Relaxed structures: amorphous Zn45Si28Sn15Al12 oxide

A learned potential made each cell by melting and quenching, and DFT then relaxed it at 0 K.

A cell of the glass, with its volume free (Al4O58Si11Sn6Zn18), relaxed in r2SCAN+rVV10:
97
Lattice="10.6087 0 0 0 10.6087 0 0 0 10.6087" pbc="T T T"
Si 8.232 2.534 0.123
O 4.34 7.097 0.139
O 5.036 10.292 0.215
O 9.831 2.895 0.252
Zn 0.26 4.623 0.306
Sn 0.383 8.244 0.434
Sn 0.784 1.674 0.645
Zn 3.554 3.873 0.584
Si 3.886 0.594 0.851
O 4.355 2.13 0.931
O 10.549 10.497 0.873
O 7.563 6.467 0.972
Zn 5.658 8.664 1.023
O 0.22 6.288 1.084
O 2.312 8.248 1.198
O 5.322 4.581 1.439
Si 3.363 7.04 1.45
O 7.701 2.492 1.6
O 2.971 5.505 1.861
Zn 5.931 2.699 2.014
O 3.316 0.198 2.353
O 0.055 8.501 2.423
O 0.899 2.483 2.501
O 6.756 8.723 2.62
Zn 9.791 10.255 2.595
O 4.424 7.352 2.668
Zn 1.814 9.628 2.758
O 6.057 0.716 2.929
Al 4.625 5.283 2.921
Zn 7.418 6.782 2.911
Zn 0.083 6.575 3.006
Si 6.89 10.097 3.498
Zn 4.332 1.301 3.602
O 4.692 3.302 3.594
O 6.214 5.525 3.839
O 0.633 0.302 3.906
O 8.477 10.229 3.861
Si 0.59 1.905 3.984
O 9.006 6.906 4.029
O 2.225 8.728 4.414
O 0.747 5.44 4.507
Zn 3.828 7.643 4.509
O 3.764 5.649 4.594
O 9.889 2.555 4.691
O 1.866 2.419 4.99
Zn 8.752 8.629 4.997
O 6.447 9.788 5.045
Sn 5.842 4.003 5.118
O 7.281 2.655 5.199
Sn 2.309 4.473 5.223
O 4.317 0.702 5.485
Zn 9.668 5.936 5.567
Si 8.765 2.863 5.841
Si 1.504 9.106 5.809
O 10.517 8.919 5.994
O 3.923 3.278 6.125
O 4.564 8.762 6.143
Al 2.978 1.595 6.237
Si 5.391 10.243 6.155
O 8.878 4.416 6.396
O 1.92 10.556 6.503
O 8.17 7.614 6.649
O 2.236 7.952 6.783
O 6.027 4.828 6.894
O 9.046 2.035 7.183
O 1.826 4.616 7.178
Zn 6.63 6.626 7.246
O 10.587 6.602 7.33
Si 3.686 8.275 7.447
O 5.866 0.094 7.575
Zn 4.532 3.888 7.809
O 4.498 6.96 7.921
Sn 9.699 8.345 7.854
O 2.776 1.796 7.984
Si 0.969 5.637 8.149
O 8.724 9.979 8.088
Zn 8.557 4.532 8.325
Al 9.248 0.943 8.489
Zn 1.341 3 8.605
O 3.55 9.374 8.589
Sn 1.99 10.597 8.667
O 10.562 4.574 8.891
O 0.352 1.23 9.011
O 7.383 6.174 9.027
O 0.76 8.991 9.114
O 2.019 6.284 9.198
Al 3.775 6.236 9.347
Zn 6.628 10.348 9.286
O 4.399 4.614 9.489
O 8.098 1.159 9.836
O 7.588 3.686 9.763
O 9.36 7.663 9.841
O 6.909 8.59 10.094
Si 7.799 7.261 10.197
O 1.769 3.324 10.548
O 2.462 0.55 10.582
Zn 6.393 4.979 10.571

A cell of the glass, with its volume free (Al6O61Si11Sn6Zn18), relaxed in r2SCAN+rVV10:
102
Lattice="10.6773 0 0 0 10.6773 0 0 0 10.6773" pbc="T T T"
Zn 9.025 9.404 0.135
O 8.023 2.916 0.192
Si 5.991 10.429 0.302
Sn 10.483 5.701 0.383
O 3.942 5.47 0.5
O 5.532 3.576 0.936
O 0.158 3.742 1.013
O 7.426 10.209 1.026
Sn 7.17 4.665 1.136
O 1.951 9.813 1.108
O 8.712 5.869 1.231
O 4.898 0.456 1.293
Zn 9.498 2.243 1.409
Zn 3.597 8.587 1.445
O 2.677 2.688 1.492
Zn 4.523 2.263 1.843
O 0.55 1.388 1.931
O 10.157 9.562 1.932
Si 0.806 10.468 2.088
O 0.353 6.596 2.179
O 6.159 6.205 2.347
Zn 4.058 5.352 2.457
O 2.949 7.089 2.731
O 5.145 8.743 2.685
O 8.489 1.314 2.774
Al 1.404 2.982 2.82
O 7.755 8.233 2.812
Zn 8.464 10.067 2.815
Zn 9.217 7.001 2.857
O 7.541 3.905 3.046
O 2.045 4.684 2.964
Si 6.27 7.689 3.093
Zn 5.46 10.615 3.086
Si 1.645 6.246 3.159
O 5.617 1.878 3.561
Al 7.32 2.25 3.592
O 1.385 10.407 3.679
O 2.607 2.149 4.023
O 4.852 4.544 4.02
O 0.034 3.114 4.067
Sn 6.684 5.215 4.384
O 8.675 5.978 4.43
O 3.938 10.597 4.452
Si 2.46 0.635 4.551
O 1.056 6.394 4.675
O 6.085 7.188 4.656
O 9.095 9.607 4.75
Zn 4.311 2.961 4.958
Zn 10.334 4.985 4.957
O 6.366 10.271 5.116
O 8.023 2.079 5.273
Al 9.88 2.372 5.418
Zn 0.182 9.651 5.35
Si 4.939 10.656 5.799
Sn 8.138 0.127 5.976
O 2.114 0.546 6.109
O 1.579 8.673 6.084
O 7.033 4.944 6.319
Zn 8.35 6.532 6.329
O 10.05 0.869 6.408
O 4.923 1.451 6.43
O 3.511 6.686 6.386
Al 1.445 6.907 6.412
Zn 5.196 7.665 6.353
O 9.777 3.752 6.481
O 4.129 3.948 6.719
O 4.338 9.475 6.742
O 10.268 6.493 6.789
Al 2.559 9.776 7.05
O 1.761 5.13 7.071
Zn 7.857 3.513 7.174
Si 3.374 5.271 7.182
O 6.98 7.639 7.246
O 7.554 10.191 7.724
O 9.427 8.396 7.95
Zn 4.487 2.447 7.993
Zn 0.248 4.248 7.952
Si 7.838 8.663 8.183
O 1.276 7.449 8.289
O 8.332 2.078 8.395
Si 10.343 7.084 8.426
Zn 10.18 1.115 8.5
O 2.365 10.157 8.698
O 3.848 5.681 8.756
O 6.129 3.302 8.924
O 0.673 2.629 8.953
O 9.869 5.583 9.073
Si 7.206 2.238 9.581
O 3.627 3.143 9.564
O 7.675 8.393 9.748
O 6.335 0.881 9.817
O 10.396 10.412 9.829
Sn 1.303 9.088 9.906
Al 4.98 4.336 10.055
Si 2.97 6.159 10.098
O 1.623 5.225 10.153
O 6.357 5.587 10.18
O 10.463 7.666 10.226
Zn 6.119 7.421 10.333
Sn 1.829 3.102 10.462
O 2.748 7.694 10.481
O 5.189 9.039 10.59

A cell of the glass, with its volume free (Al4O60Si12Sn6Zn18), relaxed in r2SCAN+rVV10:
100
Lattice="10.6099 0 0 0 10.6099 0 0 0 10.6099" pbc="T T T"
O 5.55 9.931 0.036
O 4.956 6.941 0.223
Sn 7.888 3.744 0.34
Si 1.687 1.27 0.385
Zn 3.275 6.027 0.418
Zn 4.468 2.972 0.476
O 0.926 2.669 0.603
O 1.284 5.614 1.035
Sn 3.963 10.429 1.099
Zn 9.772 1.789 1.425
O 7.184 5.336 1.435
O 9.531 7.008 1.367
Al 6.145 6.747 1.456
O 3.933 4.518 1.556
O 2.008 0.351 1.704
O 4.864 1.474 1.93
O 7.149 8.097 1.931
O 7.587 0.144 1.954
Si 0.217 6.266 2.091
O 8.265 2.988 2.157
O 3.638 8.923 2.354
Zn 6.743 1.94 2.6
Si 7.654 9.336 2.813
O 10.065 5.093 2.938
Zn 1.788 9.23 2.911
O 5.167 6.423 2.964
O 0.954 7.414 2.979
O 10.549 1.856 3.105
Si 4.356 4.988 3.065
Zn 8.034 5.618 3.245
O 9.102 9.386 3.525
Zn 4.202 2.03 3.647
O 5.246 3.809 3.695
Zn 4.766 8.265 3.731
O 6.392 9.501 3.883
O 3.023 5.223 4.025
Sn 9.687 3.365 4.088
Zn 10.146 0.33 4.258
O 6.348 1.59 4.429
Zn 10.166 7.972 4.477
O 4.234 0.033 4.637
O 7.993 4.205 4.596
O 8.344 6.972 4.636
O 1.11 9.906 4.564
O 2.719 2.368 4.667
Si 5.816 0.129 4.826
Al 2.314 3.966 5.091
Zn 2.396 6.843 5.064
Zn 2.43 0.495 5.34
O 0.558 3.925 5.338
O 9.255 1.726 5.356
Zn 6.36 3.585 5.373
O 4.05 7.769 5.473
O 0.692 6.99 5.654
Si 8.035 7.069 6.227
O 6.404 10.356 6.258
O 6.474 7.498 6.43
O 2.44 4.674 6.718
Si 4.94 7.692 6.833
O 9.045 8.246 6.788
Si 8.9 2.031 6.93
O 5.21 4.174 6.852
O 7.305 2.269 7.076
O 8.313 5.764 7.133
O 2.386 0.802 7.199
Al 0.623 4.113 7.15
O 9.606 3.38 7.427
Zn 0.285 7.399 7.423
O 9.46 0.698 7.707
Si 5.767 10.51 7.719
Zn 0.693 0.588 7.788
O 4.859 9.105 7.79
O 4.353 6.657 7.898
Al 3.7 4.995 7.965
O 5.024 1.265 8.09
Zn 8.774 9.531 8.115
O 0.021 5.529 8.17
O 0.94 9.054 8.155
Zn 3.136 2.06 8.378
Sn 6.054 3.139 8.351
O 1.344 3.086 8.502
Si 8.933 5.38 8.636
O 7.088 10.343 8.637
O 4.251 3.674 9.133
O 7.445 4.546 9.104
O 2.526 5.508 9.347
O 8.872 6.899 9.409
Zn 4.619 8.298 9.6
Si 1.384 9.262 9.689
O 0.9 0.241 9.968
Sn 0.989 4.389 10.003
O 9.587 4.525 10.117
O 2.932 9.19 10.169
O 8.751 9.279 10.315
O 3.205 1.477 10.405
O 6.316 2.471 10.382
O 8.755 1.69 10.451
O 0.491 8.206 10.524
Sn 7.37 0.241 10.554
Si 9.491 7.843 10.582

A cell of the glass, with its volume free (Al6O61Si11Sn6Zn18), relaxed in r2SCAN+rVV10:
102
Lattice="10.8124 0 0 0 10.8124 0 0 0 10.8124" pbc="T T T"
O 10.029 7.254 0.081
O 5.428 9.203 0.189
Si 2.073 2.679 0.322
O 6.821 6.804 0.312
Al 7.137 8.616 0.304
O 4.82 2.047 0.787
O 2.363 9.238 0.891
O 2.214 1.188 0.967
Al 5.656 3.568 0.992
O 3.597 6.816 1.011
O 8.393 1.607 1.076
O 9.517 5.016 1.183
O 2.446 3.845 1.364
Si 10.18 6.478 1.508
O 10.313 9.69 1.591
Zn 10.414 3.42 1.754
Al 3.442 5.235 1.751
O 7.73 9.164 1.82
O 0.912 6.411 1.982
Zn 1.237 10.527 2.027
Sn 3.917 8.601 2.092
Zn 6.43 6.365 2.206
Zn 4.115 1.227 2.339
O 5.053 4.743 2.277
O 6.675 3.024 2.434
Si 9.155 8.977 2.503
Si 7.888 1.956 2.597
O 9.326 7.331 2.576
O 5.435 7.782 2.982
O 0.743 2.67 3.115
O 3.767 10.352 3.099
O 9.045 2.865 3.266
O 7.401 0.659 3.389
O 2.743 5.372 3.414
Si 1.635 6.587 3.491
O 2.468 7.993 3.474
Zn 2.399 3.398 3.624
O 4.136 2.574 3.93
O 6.918 5.644 3.984
O 0.98 10.524 3.961
Sn 5.817 3.982 4.087
O 9.3 9.457 4.059
Al 10.349 2.478 4.381
O 0.565 6.451 4.61
Zn 2.602 9.715 4.571
Zn 6.447 7.37 4.761
Si 10.439 10.366 4.844
O 9.789 1.001 5.051
O 6.41 9.272 5.207
Sn 6.965 0.443 5.302
O 6.436 2.458 5.368
O 0.219 3.426 5.661
O 4.67 4.401 5.752
Zn 10.522 5.476 5.925
O 4.989 0.385 6.032
O 4.931 7.226 6.12
O 2.453 2.193 6.241
Sn 4.44 2.33 6.166
O 10.653 9.581 6.243
O 8.814 4.833 6.408
O 2.865 9.286 6.407
Zn 8.868 8.857 6.542
Sn 4.848 9.185 6.491
O 7.863 7.325 6.716
Si 1.198 2.996 6.887
Al 4.916 5.706 6.918
O 8.052 10.669 6.854
O 0.114 6.983 7.2
Zn 1.245 8.607 7.226
Si 8.047 5.839 7.356
O 1.55 4.411 7.543
O 6.504 5.372 7.747
O 0.457 2.095 8.027
O 4.994 2.485 8.066
O 3.982 5.405 8.339
O 5.683 9.408 8.318
Zn 7.413 10.465 8.617
Zn 5.598 4.046 8.931
Al 2.539 4.643 8.941
O 8.839 5.848 8.867
Sn 10.725 6.67 9.09
O 0.847 8.561 9.271
O 9.07 2.154 9.423
O 3.824 7.948 9.352
Si 10.645 1.821 9.475
O 3.699 10.654 9.456
Si 4.624 9.329 9.572
Zn 4.663 1.529 9.719
O 2.745 3.013 9.702
O 6.724 1.036 9.789
O 8.205 9.192 9.838
O 0.155 0.302 9.899
O 1.535 5.786 9.881
Zn 4.876 6.502 10.19
Zn 1.95 10.492 10.192
Si 7.803 2.03 10.416
Zn 10.04 9.42 10.425
Zn 2.198 7.601 10.541
O 7.145 3.545 10.606
O 4.853 4.646 10.64
Zn 8.087 5.365 10.598
O 0.416 2.789 10.737

A cell of the glass, with its volume free (Al4O58Si11Sn6Zn18), relaxed in r2SCAN+rVV10:
97
Lattice="10.6289 0 0 0 10.6289 0 0 0 10.6289" pbc="T T T"
Zn 2.694 1.688 0.008
Zn 0.038 3.347 0.226
Si 0.382 0.067 0.306
O 3.611 5.487 0.433
O 9.531 7.184 0.402
O 9.401 10.55 0.394
Zn 8.604 8.795 0.486
Zn 4.877 9.693 0.628
O 0.85 1.517 0.937
Si 3.457 7.048 0.95
O 1.138 9.468 0.992
O 6.607 6.146 1.238
O 6.67 8.867 1.212
Si 7.634 2.341 1.269
O 6.699 3.697 1.289
Zn 0.34 6.631 1.405
O 9.195 2.804 1.55
Zn 2.55 4.142 1.55
O 0.717 4.6 1.642
O 3.453 2.444 1.762
O 2.131 7.085 1.834
O 4.586 7.54 2.042
Si 6.218 7.53 2.013
O 3.734 10.414 2.313
Zn 2.202 9.006 2.497
O 7.299 1.444 2.611
Zn 0.009 1.878 2.786
Si 3.26 1.288 2.862
Sn 6.599 4.937 2.884
Zn 9.934 4.64 3.024
O 10.159 6.593 3.245
O 9.651 0.253 3.506
O 6.654 7.075 3.535
O 1.778 1.338 3.581
Si 8.048 0.516 3.7
O 4.895 4.343 3.653
O 8.156 4.438 3.902
O 7.051 9.895 3.947
Zn 5.195 10.463 3.98
O 1.395 8.415 4.118
O 4.113 1.407 4.284
O 10.594 3.33 4.371
Si 0.266 7.281 4.477
Zn 0.299 10.067 4.853
Zn 6.381 8.254 5.105
O 4.57 9.131 5.137
O 7.993 1.336 5.155
Zn 8.708 3.173 5.221
O 2.933 3.411 5.221
Si 4.487 4 5.191
Al 2.501 1.536 5.317
O 9.94 8.256 5.393
O 0.832 6.073 5.501
O 2.065 10.471 5.713
O 5.663 3.206 5.986
Sn 0.973 3.999 6.017
O 4.321 5.388 5.984
Al 3.154 9.179 6.153
Al 8.072 0.208 6.522
O 2.857 7.434 6.494
O 1.415 2.145 6.635
O 7.584 9.091 6.598
O 5.627 7.424 6.841
O 9.826 10.548 6.77
O 9.664 3.765 6.853
Si 4.211 6.636 6.95
Al 1.154 6.704 7.22
Sn 9.711 8.593 7.401
O 9.912 6.616 7.649
O 4.566 1.296 7.724
O 1.766 5.055 7.668
O 7.319 1.093 7.773
Zn 0.454 1.074 7.862
Sn 6.036 2.627 7.862
O 3.492 9.584 7.867
O 1.026 8.339 7.963
Sn 6.724 8.216 8.328
Si 9.176 3.507 8.413
O 7.561 3.785 8.479
O 4.044 6.32 8.521
Si 4.456 10.608 8.639
O 9.686 2.033 8.883
O 8.492 9.065 8.999
O 5.77 9.739 9.133
O 5.018 3.787 9.174
Sn 3.22 4.664 9.152
O 7.144 6.528 9.215
O 1.031 0.092 9.411
Zn 9.126 6.289 9.426
Zn 2.147 9.046 9.394
Zn 8.314 0.628 9.484
O 9.828 4.49 9.517
O 2.063 3.385 10.044
O 3.895 0.36 10.124
Zn 6.439 4.916 10.145
O 3.55 8.23 10.479
O 7.13 1.617 10.57

A cell of the glass, with its volume free (Al4O58Si11Sn6Zn18), relaxed in r2SCAN+rVV10:
97
Lattice="10.7155 0 0 0 10.7155 0 0 0 10.7155" pbc="T T T"
Si 1.994 2.795 0.127
O 10.615 9.841 0.162
O 0.811 1.682 0.344
Zn 4.796 1.517 0.435
O 8.864 7.888 0.377
Al 5.367 6.729 0.522
O 4.316 10.421 0.707
Si 10.403 8.315 0.772
Si 7.809 6.875 1.04
O 4.141 5.678 1.108
O 3.14 8.213 1.19
O 5.46 2.995 1.39
O 2.532 3.427 1.528
O 6.459 7.573 1.732
Zn 7.365 2.835 1.766
Al 4.19 4.086 1.827
Zn 0.609 0.821 2.02
Zn 2.469 6.607 1.987
O 8.549 6.012 2.184
O 10.712 8.201 2.307
Sn 3.574 9.733 2.427
O 2.28 0.379 2.862
O 10.711 2.494 3.01
Zn 1.14 3.936 3.086
O 7.861 1.529 3.186
O 1.527 5.721 3.294
O 7.12 4.145 3.35
O 4.117 4.381 3.516
Si 8.099 5.393 3.636
Zn 6.317 8.252 3.646
O 10.412 10.56 3.608
O 5.05 9.999 3.707
Zn 9.695 8.689 3.824
O 2.576 8.601 4.063
Sn 9.522 1.511 4.269
O 4.784 7.189 4.339
O 9.446 4.963 4.422
O 7.842 9.245 4.381
Zn 1.38 10.117 4.412
O 4.929 2.006 4.472
Zn 6.815 2.549 4.515
O 7.348 6.511 4.576
Si 4.111 3.415 4.753
Zn 0.86 6.33 4.988
O 2.55 2.988 5.061
Si 3.597 7.924 5.154
O 10.297 7.705 5.365
Sn 4.54 0.263 5.488
Zn 5.721 5.893 5.505
O 2.453 0.443 5.731
O 8.488 2.646 5.735
O 0.178 1.757 5.854
O 4.973 4.153 5.929
Si 7.736 9.903 5.868
Si 1.78 1.919 6.027
O 9.037 0.127 6.109
O 6.467 0.194 6.083
O 0.652 4.659 6.145
O 2.813 6.858 6.11
O 4.257 9.055 6.149
Sn 9.391 4.355 6.346
Zn 8.691 7.288 6.259
O 7.497 8.708 6.972
O 4.527 1.548 7.203
O 8.188 5.669 7.209
Al 9.486 1.487 7.289
O 5.332 6.538 7.447
O 1.971 2.357 7.571
Al 3.55 6.446 7.691
Zn 5.666 8.469 7.743
Zn 4.663 3.466 7.783
O 10.025 3.233 7.98
Sn 1.256 4.25 8.046
Zn 6.099 0.596 8.092
O 3.206 4.793 8.122
O 7.939 1.678 8.2
O 0.44 6.08 8.323
Zn 3.177 0.985 8.516
O 0.23 8.75 8.523
O 10.421 0.681 8.64
Zn 6.835 5.63 8.625
O 4.709 9.977 8.564
O 6.338 3.756 8.814
O 2.622 7.54 8.828
Si 0.971 7.385 9.037
Si 0.446 10.162 9.345
Si 7.228 2.509 9.427
O 2.093 10.313 9.427
O 5.082 7.697 9.849
O 6.217 1.343 9.901
O 3.292 2.251 10.036
Zn 10.09 2.53 9.975
O 1.093 3.88 10.003
Sn 3.672 9.074 10.026
O 8.283 2.904 10.63
O 6.973 6.019 10.62
O 0.73 7.345 10.66
